Relaxed structures from a DFT study of these cases, among others:
- a bilayer of WSSe (S-W-Se from the bottom) on WSe2 in AbA BaB stacking; sites lettered from the bottom, anions in capitals, strained to a common lattice
- a bilayer of WSSe (S-W-Se from the bottom) on WSe2 in AbA CbC stacking; sites lettered from the bottom, anions in capitals, strained to a common lattice
- a bilayer of WSSe (S-W-Se from the bottom) on WSe2 midway between AbA BaB and AbA CbC stacking; sites lettered from the bottom, anions in capitals, strained to a common lattice
- a bilayer of WSSe (S-W-Se from the bottom) on WSe2 in AbA AcA stacking; sites lettered from the bottom, anions in capitals, strained to a common lattice
- a bilayer of WSSe (S-W-Se from the bottom) on WSe2 sliding from AbA BaB to AbA CbC stacking; sites lettered from the bottom, anions in capitals, strained to a common lattice
- a bilayer of WSSe (S-W-Se from the bottom) on WSe2 with its upper layer shifted 1/6 of the cell's long diagonal from AbA AcA stacking; sites lettered from the bottom, anions in capitals, strained to a common lattice
- a bilayer of WSSe (S-W-Se from the bottom) on WSe2 with its upper layer shifted 5/12 of the cell's long diagonal from AbA AcA stacking; sites lettered from the bottom, anions in capitals, strained to a common lattice
- a bilayer of WSSe (S-W-Se from the bottom) on WSe2 with its upper layer shifted 7/12 of the cell's long diagonal from AbA AcA stacking; sites lettered from the bottom, anions in capitals, strained to a common lattice

They can include metastable forms, forms that only their symmetry keeps from distorting, and reference structures, such as a clean host or a free molecule. Many lattices were held, and may come from another functional.

A free-standing sheet (1 S, 3 Se and 2 W atoms), relaxed in r2SCAN+rVV10:
6
Lattice="2.8303 -1.6341 0 2.8303 1.6341 0 0 0 24" pbc="T T F"
Se 0 0 6.83
W 1.887 0 8.51
Se 0 0 10.191
S 0 0 13.959
W 3.774 0 15.48
Se 0 0 17.17

A free-standing sheet (1 S, 3 Se and 2 W atoms), relaxed in r2SCAN+rVV10 with the layers' lateral shift held:
6
Lattice="2.8303 -1.6341 0 2.8303 1.6341 0 0 0 24" pbc="T T F"
Se 0.002 0 6.955
W 1.887 0 8.635
Se 5.658 0 10.315
S 0.946 0 13.834
W 4.717 0 15.356
Se 0.941 0 17.045

A free-standing sheet (1 S, 3 Se and 2 W atoms), relaxed in r2SCAN+rVV10:
6
Lattice="2.8303 -1.6341 0 2.8303 1.6341 0 0 0 24" pbc="T T F"
Se 0 0 7.119
W 1.887 0 8.799
Se 0 0 10.48
S 1.887 0 13.67
W 0 0 15.192
Se 1.887 0 16.881

A free-standing sheet (1 S, 3 Se and 2 W atoms), relaxed in r2SCAN+rVV10 with the layers' lateral shift held:
6
Lattice="2.8303 -1.6341 0 2.8303 1.6341 0 0 0 24" pbc="T T F"
Se 5.659 0 7.092
W 1.887 0 8.772
Se 0.001 0 10.452
S 2.357 0 13.697
W 0.472 0 15.219
Se 2.36 0 16.908

A free-standing sheet (1 S, 3 Se and 2 W atoms), relaxed in r2SCAN+rVV10 with the layers' lateral shift held:
6
Lattice="2.8303 -1.6341 0 2.8303 1.6341 0 0 0 24" pbc="T T F"
Se 5.66 0 7.056
W 1.887 0 8.735
Se 0 0 10.416
S 2.83 0 13.734
W 0.943 0 15.255
Se 2.831 0 16.944

A free-standing sheet (1 S, 3 Se and 2 W atoms), relaxed in r2SCAN+rVV10 with the layers' lateral shift held:
6
Lattice="2.8303 -1.6341 0 2.8303 1.6341 0 0 0 24" pbc="T T F"
Se 0 0 7.06
W 1.887 0 8.74
Se 5.66 0 10.42
S 3.303 0 13.729
W 1.415 0 15.25
Se 3.302 0 16.94

A free-standing sheet (1 S, 3 Se and 2 W atoms), relaxed in r2SCAN+rVV10:
6
Lattice="2.8303 -1.6341 0 2.8303 1.6341 0 0 0 24" pbc="T T F"
Se 0 0 7.088
W 1.887 0 8.768
Se 0 0 10.447
S 3.774 0 13.702
W 1.887 0 15.223
Se 3.774 0 16.912

A free-standing sheet (1 S, 3 Se and 2 W atoms), relaxed in r2SCAN+rVV10 with the layers' lateral shift held:
6
Lattice="2.8303 -1.6341 0 2.8303 1.6341 0 0 0 24" pbc="T T F"
Se 5.659 0 6.946
W 1.887 0 8.625
Se 0.002 0 10.306
S 4.715 0 13.844
W 2.831 0 15.365
Se 4.719 0 17.054

A free-standing sheet (1 S, 3 Se and 2 W atoms), relaxed in rev-vdW-DF2:
6
Lattice="2.8272 -1.6323 0 2.8272 1.6323 0 0 0 24" pbc="T T F"
Se 0 0 6.839
W 1.885 0 8.539
Se 0 0 10.24
S 0 0 13.917
W 3.77 0 15.452
Se 0 0 17.16

A free-standing sheet (1 S, 3 Se and 2 W atoms), relaxed in rev-vdW-DF2 with the layers' lateral shift held:
6
Lattice="2.8272 -1.6323 0 2.8272 1.6323 0 0 0 24" pbc="T T F"
Se 0.003 0 6.956
W 1.885 0 8.655
Se 5.652 0 10.356
S 0.945 0 13.801
W 4.712 0 15.335
Se 0.94 0 17.044

A free-standing sheet (1 S, 3 Se and 2 W atoms), relaxed in rev-vdW-DF2:
6
Lattice="2.8272 -1.6323 0 2.8272 1.6323 0 0 0 24" pbc="T T F"
Se 0 0 7.124
W 1.885 0 8.823
Se 0 0 10.525
S 1.885 0 13.632
W 0 0 15.168
Se 1.885 0 16.876

A free-standing sheet (1 S, 3 Se and 2 W atoms), relaxed in rev-vdW-DF2 with the layers' lateral shift held:
6
Lattice="2.8272 -1.6323 0 2.8272 1.6323 0 0 0 24" pbc="T T F"
Se 5.653 0 7.094
W 1.885 0 8.793
Se 0.001 0 10.494
S 2.355 0 13.662
W 0.471 0 15.198
Se 2.358 0 16.906

A free-standing sheet (1 S, 3 Se and 2 W atoms), relaxed in rev-vdW-DF2 with the layers' lateral shift held:
6
Lattice="2.8272 -1.6323 0 2.8272 1.6323 0 0 0 24" pbc="T T F"
Se 5.654 0 7.06
W 1.885 0 8.759
Se 0 0 10.46
S 2.827 0 13.696
W 0.942 0 15.231
Se 2.828 0 16.94

A free-standing sheet (1 S, 3 Se and 2 W atoms), relaxed in rev-vdW-DF2 with the layers' lateral shift held:
6
Lattice="2.8272 -1.6323 0 2.8272 1.6323 0 0 0 24" pbc="T T F"
Se 0 0 7.067
W 1.885 0 8.767
Se 5.654 0 10.467
S 3.299 0 13.69
W 1.413 0 15.224
Se 3.298 0 16.933

A free-standing sheet (1 S, 3 Se and 2 W atoms), relaxed in rev-vdW-DF2:
6
Lattice="2.8272 -1.6323 0 2.8272 1.6323 0 0 0 24" pbc="T T F"
Se 0 0 7.093
W 1.885 0 8.793
Se 0 0 10.492
S 3.77 0 13.664
W 1.885 0 15.198
Se 3.77 0 16.907

A free-standing sheet (1 S, 3 Se and 2 W atoms), relaxed in rev-vdW-DF2 with the layers' lateral shift held:
6
Lattice="2.8272 -1.6323 0 2.8272 1.6323 0 0 0 24" pbc="T T F"
Se 5.652 0 6.945
W 1.885 0 8.644
Se 0.002 0 10.345
S 4.71 0 13.812
W 2.827 0 15.347
Se 4.714 0 17.055

A free-standing sheet (1 S, 3 Se and 2 W atoms), relaxed in optB86b-vdW:
6
Lattice="2.8253 -1.6312 0 2.8253 1.6312 0 0 0 24" pbc="T T F"
Se 0 0 6.835
W 1.884 0 8.534
Se 0 0 10.236
S 0 0 13.921
W 3.767 0 15.456
Se 0 0 17.165

A free-standing sheet (1 S, 3 Se and 2 W atoms), relaxed in optB86b-vdW with the layers' lateral shift held:
6
Lattice="2.8253 -1.6312 0 2.8253 1.6312 0 0 0 24" pbc="T T F"
Se 0.003 0 6.95
W 1.883 0 8.649
Se 5.648 0 10.351
S 0.944 0 13.806
W 4.709 0 15.341
Se 0.939 0 17.05

A free-standing sheet (1 S, 3 Se and 2 W atoms), relaxed in optB86b-vdW:
6
Lattice="2.8253 -1.6312 0 2.8253 1.6312 0 0 0 24" pbc="T T F"
Se 0 0 7.115
W 1.884 0 8.815
Se 0 0 10.517
S 1.884 0 13.64
W 0 0 15.176
Se 1.884 0 16.885

A free-standing sheet (1 S, 3 Se and 2 W atoms), relaxed in optB86b-vdW with the layers' lateral shift held:
6
Lattice="2.8253 -1.6312 0 2.8253 1.6312 0 0 0 24" pbc="T T F"
Se 5.649 0 7.085
W 1.884 0 8.785
Se 0.001 0 10.487
S 2.353 0 13.67
W 0.471 0 15.206
Se 2.356 0 16.915

A free-standing sheet (1 S, 3 Se and 2 W atoms), relaxed in optB86b-vdW with the layers' lateral shift held:
6
Lattice="2.8253 -1.6312 0 2.8253 1.6312 0 0 0 24" pbc="T T F"
Se 5.65 0 7.049
W 1.884 0 8.749
Se 0 0 10.451
S 2.825 0 13.706
W 0.941 0 15.241
Se 2.826 0 16.951

A free-standing sheet (1 S, 3 Se and 2 W atoms), relaxed in optB86b-vdW with the layers' lateral shift held:
6
Lattice="2.8253 -1.6312 0 2.8253 1.6312 0 0 0 24" pbc="T T F"
Se 0 0 7.061
W 1.884 0 8.761
Se 0 0 10.462
S 3.297 0 13.695
W 1.412 0 15.23
Se 3.296 0 16.939

A free-standing sheet (1 S, 3 Se and 2 W atoms), relaxed in optB86b-vdW:
6
Lattice="2.8253 -1.6312 0 2.8253 1.6312 0 0 0 24" pbc="T T F"
Se 0 0 7.082
W 1.884 0 8.782
Se 0 0 10.482
S 3.767 0 13.674
W 1.884 0 15.209
Se 3.767 0 16.918

A free-standing sheet (1 S, 3 Se and 2 W atoms), relaxed in optB86b-vdW with the layers' lateral shift held:
6
Lattice="2.8253 -1.6312 0 2.8253 1.6312 0 0 0 24" pbc="T T F"
Se 5.649 0 6.937
W 1.883 0 8.637
Se 0.002 0 10.339
S 4.707 0 13.818
W 2.825 0 15.353
Se 4.711 0 17.062

A free-standing sheet (1 S, 3 Se and 2 W atoms), relaxed in LDA:
6
Lattice="2.7887 -1.6101 0 2.7887 1.6101 0 0 0 24" pbc="T T F"
Se 0 0 6.869
W 1.859 0 8.552
Se 0 0 10.237
S 0 0 13.917
W 3.718 0 15.438
Se 0 0 17.131

A free-standing sheet (1 S, 3 Se and 2 W atoms), relaxed in LDA with the layers' lateral shift held:
6
Lattice="2.7887 -1.6101 0 2.7887 1.6101 0 0 0 24" pbc="T T F"
Se 0.002 0 7.005
W 1.859 0 8.688
Se 5.576 0 10.373
S 0.931 0 13.781
W 4.648 0 15.302
Se 0.928 0 16.995

A free-standing sheet (1 S, 3 Se and 2 W atoms), relaxed in LDA:
6
Lattice="2.7887 -1.6101 0 2.7887 1.6101 0 0 0 24" pbc="T T F"
Se 0 0 7.209
W 1.859 0 8.892
Se 0 0 10.578
S 1.859 0 13.575
W 0 0 15.098
Se 1.859 0 16.791

A free-standing sheet (1 S, 3 Se and 2 W atoms), relaxed in LDA with the layers' lateral shift held:
6
Lattice="2.7887 -1.6101 0 2.7887 1.6101 0 0 0 24" pbc="T T F"
Se 5.576 0 7.173
W 1.86 0 8.856
Se 0.001 0 10.542
S 2.322 0 13.612
W 0.464 0 15.134
Se 2.326 0 16.827

A free-standing sheet (1 S, 3 Se and 2 W atoms), relaxed in LDA with the layers' lateral shift held:
6
Lattice="2.7887 -1.6101 0 2.7887 1.6101 0 0 0 24" pbc="T T F"
Se 5.576 0 7.127
W 1.86 0 8.81
Se 0.001 0 10.496
S 2.788 0 13.658
W 0.929 0 15.18
Se 2.79 0 16.873

A free-standing sheet (1 S, 3 Se and 2 W atoms), relaxed in LDA with the layers' lateral shift held:
6
Lattice="2.7887 -1.6101 0 2.7887 1.6101 0 0 0 24" pbc="T T F"
Se 0 0 7.131
W 1.859 0 8.815
Se 0 0 10.499
S 3.254 0 13.655
W 1.394 0 15.176
Se 3.254 0 16.869

A free-standing sheet (1 S, 3 Se and 2 W atoms), relaxed in LDA:
6
Lattice="2.7887 -1.6101 0 2.7887 1.6101 0 0 0 24" pbc="T T F"
Se 0 0 7.158
W 1.859 0 8.842
Se 0 0 10.526
S 3.718 0 13.628
W 1.859 0 15.148
Se 3.718 0 16.842

A free-standing sheet (1 S, 3 Se and 2 W atoms), relaxed in LDA with the layers' lateral shift held:
6
Lattice="2.7887 -1.6101 0 2.7887 1.6101 0 0 0 24" pbc="T T F"
Se 5.576 0 6.984
W 1.859 0 8.667
Se 0.001 0 10.352
S 4.647 0 13.802
W 2.789 0 15.323
Se 4.649 0 17.016

A free-standing sheet (1 S, 3 Se and 2 W atoms), relaxed in r2SCAN+rVV10 with the layers' lateral shift held:
6
Lattice="2.8303 -1.6341 0 2.8303 1.6341 0 0 0 24" pbc="T T F"
Se 2.83 1.631 7.018
W 1.887 0 8.697
Se 2.831 -1.631 10.378
S 2.83 0.406 13.772
W 0.943 0.409 15.293
Se 2.831 0.411 16.982
